Relaxed structures from a DFT study of these cases:
- an O vacancy with added S near the interface of amorphous Al2O3 on amorphous InGa3Zn2O8
- an O vacancy near the interface of amorphous Al2O3 on amorphous InGa3Zn2O8

They can include metastable forms and reference structures, such as a clean host or a free molecule. Learned potentials proposed many of the starting structures, and made any amorphous part.

A periodic cell (Al52Ga30In10O157SZn20, charge +2), relaxed in HSE06:
270
Lattice="11 0 0 0 11 0 0 0 25.3497" pbc="T T T"
O 7.862 9.353 0.198
Ga 8.326 3.948 0.257
O 0.288 9.902 0.283
In 2.556 3.86 0.351
Zn 7.499 0.29 0.624
O 5.563 7.147 0.551
Zn 3.623 0.655 0.679
Ga 5.535 5.22 0.929
Ga 9.581 9.09 0.919
Ga 3.437 7.299 0.986
O 3.678 5.429 1.101
O 8.93 5.517 1.086
O 5.833 3.197 1.16
In 10.976 6.195 1.247
O 1.517 7.709 1.189
O 8.995 2.878 1.598
O 0.359 1.009 1.743
O 3 2.296 1.651
Zn 10.944 2.893 1.665
O 3.279 10.097 1.736
Zn 1.437 9.667 1.904
O 6.262 0.373 2.143
O 8.973 10.551 2.104
O 9.858 7.798 2.321
O 0.693 4.506 2.365
Ga 6.024 2.112 2.595
Zn 8.281 6.408 2.735
O 3.942 7.782 2.737
O 5.976 5.526 2.758
O 7.22 8.007 3.012
Ga 10.269 0.394 3.107
Zn 8.686 3.657 3.299
Ga 2.807 2.042 3.437
Ga 5.611 7.29 3.352
Ga 3.848 9.9 3.445
In 7.268 10.013 3.392
O 0.342 9.843 3.581
O 4.632 2.567 3.837
O 7.246 2.456 3.929
Zn 4.748 4.608 3.898
O 0.918 6.756 3.914
Ga 10.671 8.092 3.964
O 2.865 0.38 4.116
Ga 1.236 4.847 4.084
O 9.954 1.839 4.257
O 8.658 5.254 4.293
Zn 2.779 7.156 4.271
O 5.425 9.745 4.347
O 1.733 2.974 4.559
O 3.076 5.236 4.679
O 8.554 10.684 4.912
O 2.965 8.933 4.98
Zn 1.594 10.345 5.072
Ga 8.248 1.519 5.196
O 5.168 7.206 5.164
Ga 5.419 2.471 5.556
O 5.848 4.277 5.621
O 9.968 8.028 5.639
Zn 10.675 2.895 5.803
O 0.474 4.698 5.815
Ga 4.637 8.858 5.933
O 6.604 1.213 6.167
In 7.744 4.997 6.18
Zn 4.735 5.873 6.448
O 8.712 2.877 6.468
In 2.379 3.886 6.526
Zn 10.65 6.305 6.574
In 8.976 9.555 6.64
O 0.532 10.345 6.632
O 3.977 2.464 6.726
O 4.5 10.468 6.932
O 6.969 9.141 7.129
O 0.865 2.453 7.41
Ga 6.267 10.824 7.407
O 9.1 5.704 7.501
O 1.179 7.096 7.466
Zn 1.522 0.624 7.663
O 6.234 5.97 7.707
O 4.154 8.038 7.707
Ga 0.766 8.807 7.688
O 3.523 5.128 7.769
O 8.635 0.229 8.04
Ga 4.367 1.928 8.434
In 7.91 2.244 8.375
O 10.037 8.987 8.501
Ga 3.797 9.774 8.564
O 6.049 1.19 8.725
Zn 2.745 6.751 8.663
In 6.117 7.824 8.723
O 1.986 9.504 8.823
O 3.077 0.729 8.86
Ga 5.336 4.852 9.04
Ga 0.191 2.629 9.149
O 7.012 3.972 9.16
Zn 8.647 5.102 9.271
O 5.418 9.705 9.504
O 9.473 3.071 9.573
O 4.321 3.298 9.64
O 0.109 0.79 9.672
Ga 9.518 10.755 9.661
O 1.396 3.798 9.868
O 7.786 7.469 9.912
Ga 9.575 7.861 9.896
O 4.828 6.42 9.997
Zn 1.791 10.935 10.279
O 9.931 6.158 10.426
Zn 6.235 0.154 10.51
O 1.861 6.92 10.506
O 8.178 0.691 10.677
Ga 2.902 3.196 10.808
O 9.895 9.385 11.027
In 0.68 5.328 11.161
O 2.86 9.706 11.292
O 2.294 1.569 11.502
In 9.125 2.249 11.658
Ga 4.764 6.609 11.833
Zn 7.727 6.915 11.771
Ga 2.146 8.154 11.83
O 3.14 4.5 12.03
O 5.286 0.816 12.091
O 10.577 3.627 12.085
S 5.83 4.544 12.202
O 7.502 4.943 12.305
O 6.057 7.854 12.275
Zn 3.603 0.012 12.457
Ga 1.112 1.362 12.919
O 3.466 7.369 12.942
Ga 9.971 9.133 12.893
O 10.274 1.038 13.043
O 0.655 8.264 13.017
O 8.495 8.052 13.184
O 7.691 2.471 13.321
O 0.656 5.599 13.28
Ga 6.34 1.191 13.502
O 2.003 10.934 13.62
Al 0.121 4.014 13.745
Zn 3.803 4.248 13.724
Ga 6.795 8.674 13.759
Al 8.01 4.171 13.877
O 1.334 2.772 14.02
O 6.704 10.477 14.213
Al 0.708 7.005 14.277
O 9.594 4.005 14.606
O 9.883 9.957 14.558
Al 3.73 7.5 14.765
Ga 9.779 0.783 14.869
O 7.529 5.572 14.875
O 4.259 5.758 15.005
O 5.887 7.709 15.134
O 3.502 9.257 15.141
O 5.608 1.597 15.199
O 2.111 6.812 15.271
Al 2.162 10.447 15.289
O 10.381 7.263 15.368
O 3.3 3.521 15.504
Al 5.897 5.894 15.674
Al 1.557 2.552 15.845
Al 8.792 6.571 15.8
O 0.852 4.314 15.919
Al 2.523 5.187 15.931
Al 6.534 0.236 16.012
O 8.313 0.537 15.995
O 10.721 1.939 16.023
O 2.41 1.013 16.052
Al 10.104 8.948 16.064
O 0.805 9.643 16.131
Al 4.804 2.833 16.234
O 8.371 8.287 16.188
Al 10.025 3.707 16.417
O 5.899 4.205 16.448
O 5.809 9.799 16.685
Al 6.716 8.257 16.843
Al 4.17 9.268 16.818
O 8.324 3.047 16.863
O 9.164 5.291 16.96
O 4.16 7.567 17.095
O 6.838 6.404 17.181
Al 7.46 4.521 17.306
Al 8.258 1.46 17.513
O 2.992 10.214 17.585
O 4.331 2.085 17.704
O 2.681 5.301 17.659
O 6.615 0.994 17.808
O 1.681 2.608 17.805
Al 2.804 1.061 17.937
Al 1.279 9.625 17.861
O 10.334 9.136 18.145
O 10.478 3.525 18.243
Al 2.981 6.953 18.24
O 1.542 7.963 18.323
Al 1.321 4.35 18.428
Al 0.097 1.851 18.544
O 1.04 0.244 18.591
O 9.519 0.905 18.571
O 0.275 5.765 18.646
O 6.959 8.46 18.575
Al 9.613 5.095 18.974
Al 7.382 6.769 19.014
Al 10.88 7.451 19.036
Al 5.329 1.542 19.106
O 7.649 4.791 19.056
O 9.128 6.88 19.145
Al 9.595 10.293 19.359
O 3.567 0.872 19.634
O 4.719 9.205 19.647
Al 6.449 9.686 19.775
O 3.562 6.722 19.864
O 6.146 2.836 20.134
O 1.987 4.236 20.133
O 6.065 6.371 20.137
O 8.139 10.072 20.231
O 0.603 1.909 20.263
O 5.981 0.386 20.351
Al 1.082 0.168 20.491
Al 6.25 4.613 20.539
O 2.137 9.714 20.554
Al 3.807 10.38 20.615
O 9.918 4.724 20.691
Al 4.943 7.706 20.7
O 0.278 7.48 20.761
O 10.552 10.348 20.802
Al 3.049 5.438 20.914
Al 1.42 3.009 21.29
O 4.489 4.511 21.374
O 6.418 8.692 21.374
Al 6.766 1.66 21.478
Al 0.166 5.801 21.591
Al 1.808 8.147 21.579
O 8.418 2.357 21.938
O 3.66 8.264 21.904
Al 7.797 9.622 21.927
O 7.309 4.851 22.021
O 1.914 6.239 21.993
Al 8.98 4.204 22.106
O 1.137 0.405 22.274
O 2.795 2.419 22.265
O 0.518 3.967 22.417
O 4.049 10.943 22.384
Al 4.279 3.295 22.623
Al 10.748 10.212 22.623
O 7.123 0.109 22.706
O 5.753 2.362 22.8
O 9.237 9.065 22.765
O 9.888 5.951 22.852
Al 2.618 0.792 23.032
O 5.132 6.47 23.147
O 0.926 8.852 23.064
Al 6.662 5.779 23.388
Al 4.282 7.923 23.494
Al 5.483 10.829 23.459
Al 8.803 1.743 23.566
Al 9.358 7.453 23.561
O 10.102 0.56 23.897
O 9.347 3.589 23.938
O 7.66 7.136 23.959
O 5.501 9.148 24.044
Al 0.112 3.982 24.087
O 4.166 3.469 24.375
O 2.968 8.003 24.644
O 2.198 0.532 24.685
Al 5.794 2.56 24.731
O 7.593 1.92 24.85
O 6.707 4.614 24.779
Al 1.139 8.397 24.8
O 5.191 0.836 24.878
O 0.977 5.163 25.024
O 10.357 7.707 24.996
Al 6.66 8.196 25.009
O 0.636 2.612 25.079
Al 0.5 0.757 25.241

A periodic cell (Al52Ga30In10O157SZn20, charge +2), relaxed in HSE06:
270
Lattice="11 0 0 0 11 0 0 0 25.3497" pbc="T T T"
O 7.866 9.351 0.203
In 2.562 3.867 0.35
Ga 8.336 3.947 0.263
O 0.296 9.909 0.286
Zn 7.49 0.286 0.608
O 5.586 7.156 0.593
Zn 3.627 0.664 0.68
Ga 5.54 5.218 0.93
Ga 9.588 9.093 0.922
Ga 3.441 7.307 0.987
O 3.684 5.436 1.097
O 8.941 5.52 1.084
O 5.829 3.19 1.166
In 10.982 6.2 1.234
O 1.521 7.714 1.186
O 9 2.88 1.607
O 0.366 1.018 1.748
O 3.003 2.306 1.655
Zn 10.95 2.903 1.668
O 3.283 10.106 1.737
Zn 1.443 9.672 1.908
O 6.268 0.376 2.132
O 8.986 10.552 2.107
O 9.87 7.798 2.324
O 0.699 4.521 2.366
Ga 6.023 2.107 2.604
Zn 8.296 6.404 2.736
O 3.946 7.791 2.736
O 5.981 5.514 2.76
O 7.237 8.003 3.024
Ga 10.278 0.401 3.112
Zn 8.683 3.639 3.314
Ga 5.62 7.286 3.323
Ga 2.804 2.053 3.439
Ga 3.855 9.914 3.446
In 7.28 10.015 3.375
O 0.349 9.848 3.588
O 7.241 2.438 3.947
O 4.633 2.561 3.853
Zn 4.759 4.602 3.908
O 0.948 6.777 3.926
Ga 10.684 8.096 3.966
O 2.86 0.392 4.113
Ga 1.244 4.873 4.082
O 9.951 1.84 4.268
O 8.658 5.246 4.295
Zn 2.809 7.179 4.295
O 5.441 9.787 4.334
O 1.731 2.992 4.561
O 3.089 5.245 4.697
O 8.541 10.685 4.919
O 2.999 8.958 4.99
O 5.18 7.226 5.141
Zn 1.61 10.346 5.079
Ga 8.244 1.514 5.221
Ga 5.412 2.463 5.579
O 5.839 4.274 5.63
O 9.97 8.023 5.641
Zn 10.678 2.92 5.794
O 0.479 4.718 5.813
Ga 4.708 8.901 5.923
In 7.729 5.009 6.174
O 6.62 1.255 6.251
Zn 4.724 5.907 6.429
O 8.731 2.882 6.478
In 2.387 3.913 6.516
Zn 10.637 6.3 6.599
In 8.924 9.52 6.62
O 0.53 10.366 6.63
O 3.962 2.482 6.743
O 4.534 10.512 6.928
O 6.915 9.113 7.072
O 0.852 2.506 7.443
O 9.086 5.679 7.511
O 1.157 7.108 7.483
Ga 6.297 10.825 7.507
Zn 1.482 0.66 7.663
O 6.218 5.98 7.689
O 4.156 8.063 7.672
Ga 0.748 8.826 7.676
O 3.52 5.16 7.778
O 8.497 0.19 8.047
In 7.836 2.281 8.342
Ga 4.327 1.938 8.457
O 10.004 8.998 8.484
Ga 3.789 9.793 8.518
Zn 2.747 6.818 8.667
In 6.113 7.824 8.697
O 3.043 0.718 8.847
O 6.008 1.236 8.79
O 1.991 9.468 8.823
Ga 5.25 4.876 9.021
Ga 0.095 2.61 9.143
O 6.935 3.998 9.156
Zn 8.536 5.184 9.295
O 5.452 9.738 9.431
O 0.07 0.75 9.601
O 9.384 3.002 9.624
O 4.189 3.324 9.642
Ga 9.471 10.721 9.64
O 7.809 7.4 9.862
Ga 9.603 7.847 9.892
O 4.779 6.487 9.954
O 1.182 3.721 10.093
Zn 1.763 10.906 10.257
O 9.97 6.147 10.398
Zn 6.208 0.143 10.544
O 1.868 6.961 10.523
O 8.153 0.572 10.721
Ga 2.814 3.17 10.852
O 9.936 9.361 11.013
In 0.703 5.406 11.241
O 2.872 9.712 11.279
O 2.247 1.515 11.508
In 9.027 2.192 11.653
Ga 4.757 6.704 11.794
Zn 7.697 6.946 11.752
Ga 2.152 8.183 11.858
O 5.252 0.819 12.103
O 2.939 4.495 12.056
S 5.716 4.608 12.124
O 7.342 5.005 12.213
O 6.049 7.955 12.202
O 9.838 3.931 12.444
Zn 3.593 10.997 12.473
Ga 1.096 1.289 12.943
Ga 9.975 9.133 12.887
O 10.247 1.052 13.03
O 3.475 7.39 12.954
O 0.649 8.236 13.025
O 8.486 8.078 13.143
O 7.611 2.509 13.245
O 0.589 5.563 13.323
Ga 6.32 1.221 13.503
Al 8.285 4.203 13.605
O 1.989 10.876 13.632
Zn 3.847 4.315 13.665
Ga 6.797 8.704 13.727
Al 0.011 4.027 13.913
O 1.215 2.75 13.977
O 6.724 10.496 14.193
Al 0.719 6.991 14.297
O 9.896 9.964 14.554
O 7.655 5.585 14.732
O 9.534 3.861 14.828
Al 3.779 7.487 14.795
Ga 9.777 0.791 14.893
O 4.311 5.744 14.993
O 5.91 7.685 15.071
O 3.521 9.249 15.138
O 5.592 1.563 15.206
O 2.143 6.779 15.251
Al 2.182 10.428 15.312
O 3.298 3.507 15.443
O 10.396 7.238 15.391
Al 6.011 5.837 15.532
Al 1.549 2.545 15.822
Al 8.799 6.532 15.816
O 0.855 4.299 15.87
Al 2.543 5.154 15.906
Al 6.535 0.211 15.991
O 8.306 0.546 16.008
O 2.424 1.021 16.019
O 10.742 1.879 16.108
Al 10.109 8.931 16.055
O 0.812 9.623 16.129
Al 4.81 2.838 16.192
O 8.388 8.273 16.179
O 5.955 4.178 16.366
Al 9.974 3.634 16.529
O 5.824 9.758 16.638
Al 6.724 8.219 16.806
Al 4.183 9.263 16.819
O 9.152 5.258 17.011
O 8.314 2.998 17.073
O 6.871 6.375 17.102
O 4.153 7.561 17.062
Al 7.442 4.493 17.336
O 2.996 10.228 17.548
Al 8.231 1.383 17.58
O 2.68 5.279 17.636
O 4.358 2.112 17.684
O 6.594 0.887 17.844
O 1.701 2.604 17.788
Al 2.824 1.079 17.909
Al 1.287 9.618 17.855
O 10.349 9.12 18.148
Al 2.981 6.934 18.209
O 10.523 3.518 18.289
O 1.558 7.96 18.317
Al 1.329 4.339 18.436
Al 0.115 1.82 18.527
O 6.941 8.433 18.548
O 1.058 0.229 18.59
O 9.536 0.867 18.594
O 0.285 5.765 18.644
Al 9.617 5.106 18.976
Al 7.385 6.762 19.016
Al 10.892 7.45 19.032
Al 5.327 1.538 19.101
O 7.617 4.821 19.079
O 9.132 6.887 19.151
Al 9.611 10.262 19.368
O 3.58 0.887 19.604
O 4.713 9.217 19.611
Al 6.451 9.688 19.741
O 3.559 6.715 19.835
O 6.153 2.829 20.131
O 1.998 4.231 20.132
O 6.055 6.38 20.138
O 8.136 10.063 20.215
O 0.624 1.896 20.253
O 5.954 0.375 20.371
Al 1.091 0.159 20.494
Al 6.251 4.618 20.539
O 2.169 9.725 20.566
Al 3.839 10.412 20.6
O 9.914 4.733 20.692
Al 4.932 7.718 20.656
O 0.289 7.484 20.757
O 10.565 10.327 20.808
Al 3.054 5.442 20.906
Al 1.425 3.002 21.285
O 6.406 8.696 21.349
O 4.494 4.517 21.375
Al 6.761 1.658 21.484
Al 0.169 5.804 21.589
Al 1.82 8.149 21.576
O 8.418 2.355 21.94
O 3.676 8.226 21.895
Al 7.787 9.616 21.914
O 7.309 4.853 22.025
O 1.918 6.235 21.987
Al 8.981 4.202 22.105
O 1.135 0.408 22.279
O 2.803 2.417 22.262
O 0.517 3.96 22.41
O 4.049 10.938 22.385
Al 4.282 3.302 22.627
Al 10.749 10.21 22.627
O 7.121 0.103 22.703
O 5.756 2.369 22.804
O 9.23 9.065 22.758
O 9.899 5.954 22.856
Al 2.619 0.791 23.032
O 0.932 8.852 23.063
O 5.122 6.431 23.231
Al 6.668 5.768 23.402
Al 4.288 7.905 23.492
Al 5.483 10.817 23.459
Al 8.81 1.746 23.567
Al 9.361 7.455 23.559
O 10.104 0.558 23.901
O 9.351 3.59 23.938
O 7.664 7.132 23.961
O 5.509 9.134 24.037
Al 0.117 3.983 24.082
O 4.168 3.462 24.38
O 2.976 8.014 24.644
O 2.202 0.54 24.687
Al 5.798 2.557 24.734
O 7.598 1.92 24.85
O 6.718 4.605 24.793
Al 1.147 8.404 24.8
O 5.199 0.828 24.876
O 0.985 5.165 25.017
O 10.361 7.716 24.994
Al 6.665 8.189 25.014
O 0.635 2.617 25.082
Al 0.504 0.763 25.245

A periodic cell (Al52Ga30In10O157SZn20, charge +1, net moment 1 μB), relaxed in HSE06:
270
Lattice="11 0 0 0 11 0 0 0 25.3497" pbc="T T T"
Ga 8.363 3.938 0.222
O 7.86 9.368 0.214
O 0.271 9.902 0.277
In 2.53 3.896 0.403
Zn 7.523 0.31 0.699
Zn 3.591 0.676 0.673
O 5.595 7.193 0.677
Ga 5.538 5.245 0.946
Ga 9.575 9.087 0.919
Ga 3.44 7.333 0.981
O 3.681 5.464 1.121
O 8.938 5.492 1.142
O 5.793 3.194 1.197
In 10.969 6.193 1.231
O 1.509 7.715 1.174
O 8.976 2.859 1.598
O 0.337 0.996 1.736
O 2.968 2.301 1.668
Zn 10.924 2.883 1.655
O 3.271 10.12 1.748
Zn 1.429 9.683 1.888
O 8.963 10.542 2.137
O 6.267 0.361 2.195
O 0.729 4.486 2.339
O 9.86 7.799 2.317
Ga 6.031 2.106 2.615
O 5.977 5.524 2.783
Zn 8.287 6.416 2.759
O 3.923 7.811 2.754
Ga 10.273 0.387 3.12
O 7.232 8.002 3.097
Zn 8.668 3.679 3.27
Ga 5.6 7.294 3.342
Ga 2.809 2.018 3.45
Ga 3.835 9.883 3.458
In 7.267 10.007 3.462
O 0.35 9.838 3.584
O 7.26 2.462 3.944
O 4.633 2.554 3.852
Zn 4.748 4.59 3.894
O 0.916 6.734 3.899
Ga 10.679 8.085 3.958
O 2.855 0.361 4.145
Ga 1.237 4.825 4.074
O 9.978 1.826 4.278
O 8.681 5.243 4.303
Zn 2.774 7.138 4.276
O 5.402 9.737 4.387
O 1.738 2.955 4.568
O 3.077 5.214 4.662
O 2.93 8.913 5.009
O 8.582 10.674 4.954
Zn 1.571 10.335 5.101
Ga 8.279 1.518 5.207
O 5.125 7.202 5.165
Ga 5.455 2.467 5.553
O 5.879 4.271 5.621
O 9.991 8.018 5.633
Zn 10.689 2.887 5.831
O 0.492 4.687 5.814
Ga 4.58 8.829 5.957
O 6.612 1.167 6.112
In 7.787 4.966 6.191
Zn 4.77 5.845 6.434
O 8.729 2.852 6.505
In 2.411 3.857 6.505
Zn 10.702 6.322 6.56
O 4.029 2.449 6.737
In 9.078 9.572 6.694
O 0.528 10.296 6.674
O 4.508 10.42 6.977
O 7.063 9.166 7.226
Ga 6.277 10.81 7.344
O 0.928 2.437 7.418
O 9.148 5.717 7.477
O 1.255 7.068 7.472
Zn 1.508 0.572 7.737
O 3.564 5.086 7.743
O 6.27 5.979 7.69
O 4.176 8.018 7.777
Ga 0.808 8.762 7.76
O 8.819 0.258 8.086
Ga 4.427 1.912 8.44
In 8.008 2.207 8.48
O 10.08 8.89 8.509
Ga 3.832 9.76 8.644
O 6.104 1.143 8.692
Zn 2.8 6.691 8.678
In 6.14 7.809 8.763
O 3.134 0.735 8.877
O 2.002 9.556 8.857
Ga 5.427 4.818 8.983
O 7.097 3.966 9.124
Ga 0.311 2.705 9.161
Zn 8.743 5.113 9.236
O 9.61 3.192 9.57
O 4.442 3.291 9.65
O 5.434 9.655 9.615
O 0.216 0.865 9.713
O 1.499 3.936 9.822
Ga 9.585 10.887 9.761
Ga 9.492 7.901 9.937
O 4.834 6.257 10.021
O 7.754 7.357 9.966
Zn 1.903 0.052 10.342
Zn 6.304 0.163 10.509
O 9.962 6.209 10.465
O 8.22 0.958 10.602
O 1.961 6.953 10.563
Ga 2.993 3.345 10.759
O 9.791 9.46 11.019
In 0.707 5.396 11.21
O 2.917 9.771 11.313
O 2.423 1.743 11.497
In 9.207 2.506 11.674
Zn 7.828 6.418 11.735
Ga 4.454 6.323 11.818
Ga 2.151 8.246 11.869
O 3.252 4.723 11.992
O 5.353 0.804 12.057
O 10.901 3.61 12.147
O 8.144 4.46 12.174
O 6.075 7.004 12.412
Zn 3.696 0.029 12.527
Ga 1.136 1.515 12.833
S 5.877 3.93 12.832
O 10.351 1.089 12.891
Ga 9.872 9.109 12.875
O 3.465 7.448 12.96
O 8.512 7.855 13.01
O 0.632 8.344 13.024
Ga 6.242 1.745 13.308
O 0.722 5.685 13.326
O 2.025 0.058 13.549
Ga 6.765 8.297 13.57
O 8.058 2.172 13.669
Zn 3.527 4.008 13.726
O 6.652 10.089 13.835
Al 0.244 4.105 13.887
Al 8.045 4.086 13.924
O 1.546 2.864 13.992
Al 0.737 7.1 14.317
O 9.742 10.03 14.471
Ga 9.521 0.934 14.641
O 9.648 4.053 14.644
O 7.565 5.586 14.801
Al 3.764 7.506 14.79
O 4.191 5.697 14.984
O 5.598 1.43 15.067
O 5.792 7.607 15.085
O 3.447 9.303 15.095
Al 2.087 10.48 15.188
O 2.125 6.872 15.326
O 10.364 7.304 15.369
Al 6.542 10.885 15.368
O 3.337 3.454 15.591
Al 5.892 5.785 15.561
Al 1.57 2.55 15.843
O 0.912 4.328 15.836
Al 8.8 6.53 15.776
O 8.135 0.422 15.943
O 10.657 1.955 15.857
Al 2.584 5.21 15.924
O 2.38 0.99 16.046
Al 10.001 9.013 15.987
O 0.738 9.679 16.049
O 8.298 8.24 16.109
Al 4.858 2.704 16.164
Al 9.919 3.593 16.426
O 5.929 4.108 16.36
O 5.8 9.815 16.522
Al 4.141 9.351 16.75
Al 6.622 8.205 16.754
O 9.09 5.204 16.944
O 8.214 2.903 16.963
O 6.764 6.352 17.143
O 4.158 7.649 17.058
Al 7.408 4.459 17.335
Al 8.082 1.249 17.515
O 2.972 10.216 17.609
O 4.449 1.952 17.657
O 2.677 5.333 17.656
O 1.678 2.605 17.78
Al 1.23 9.646 17.779
Al 2.809 1.045 17.919
O 10.293 9.146 18.09
O 10.465 3.498 18.206
Al 2.97 7.01 18.189
O 6.66 0.621 18.336
O 1.506 7.985 18.253
Al 1.315 4.362 18.404
O 9.504 0.856 18.48
Al 0.066 1.831 18.548
O 6.926 8.518 18.477
O 1.025 0.242 18.58
O 0.234 5.754 18.599
Al 7.351 6.827 18.945
Al 9.573 5.09 18.962
Al 10.862 7.457 18.968
O 7.612 4.802 19.065
O 9.101 6.889 19.075
Al 5.266 1.553 19.217
Al 9.582 10.284 19.336
Al 6.482 10.042 19.421
O 4.803 9.366 19.62
O 3.524 0.947 19.654
O 3.566 6.812 19.81
O 6.084 2.911 20.135
O 1.992 4.271 20.108
O 6.058 6.438 20.097
O 8.092 10.111 20.204
O 0.604 1.922 20.252
Al 1.102 0.172 20.482
Al 6.24 4.699 20.539
O 5.827 0.461 20.622
Al 5.008 7.849 20.627
O 2.207 9.764 20.586
O 9.888 4.72 20.677
O 0.294 7.511 20.684
Al 3.888 10.479 20.674
O 10.559 10.343 20.764
Al 3.053 5.515 20.863
Al 1.411 3.048 21.273
O 4.472 4.591 21.395
Al 6.687 1.812 21.492
Al 0.148 5.844 21.549
Al 1.831 8.174 21.54
O 6.37 8.652 21.518
O 3.697 8.241 21.879
Al 7.73 9.608 21.873
O 8.359 2.363 21.973
O 7.284 4.886 22.032
O 1.903 6.276 21.95
Al 8.972 4.232 22.149
O 1.108 0.423 22.272
O 2.781 2.455 22.267
O 0.505 4.003 22.403
O 4.016 10.954 22.474
Al 10.729 10.196 22.589
Al 4.236 3.38 22.664
O 9.202 9.074 22.705
O 7.212 0.127 22.831
O 5.721 2.445 22.846
O 9.87 6.045 22.766
Al 2.579 0.826 23.048
O 0.916 8.85 23.036
Al 6.656 5.78 23.436
O 5.093 6.422 23.374
Al 8.548 1.391 23.468
Al 9.331 7.49 23.538
Al 4.293 7.932 23.481
Al 5.478 10.831 23.507
O 10.04 0.49 23.867
O 9.326 3.772 23.944
O 7.658 7.13 24.014
Al 0.09 3.973 24.076
O 5.48 9.161 24.105
O 4.12 3.486 24.419
O 2.966 8.036 24.634
O 2.156 0.549 24.695
Al 5.772 2.594 24.771
O 6.694 4.601 24.824
Al 1.13 8.401 24.779
O 5.181 0.863 24.904
O 7.586 1.916 24.866
O 0.971 5.155 25.015
O 10.343 7.714 24.979
Al 6.651 8.203 25.041
O 0.571 2.598 25.068
Al 0.447 0.756 25.223
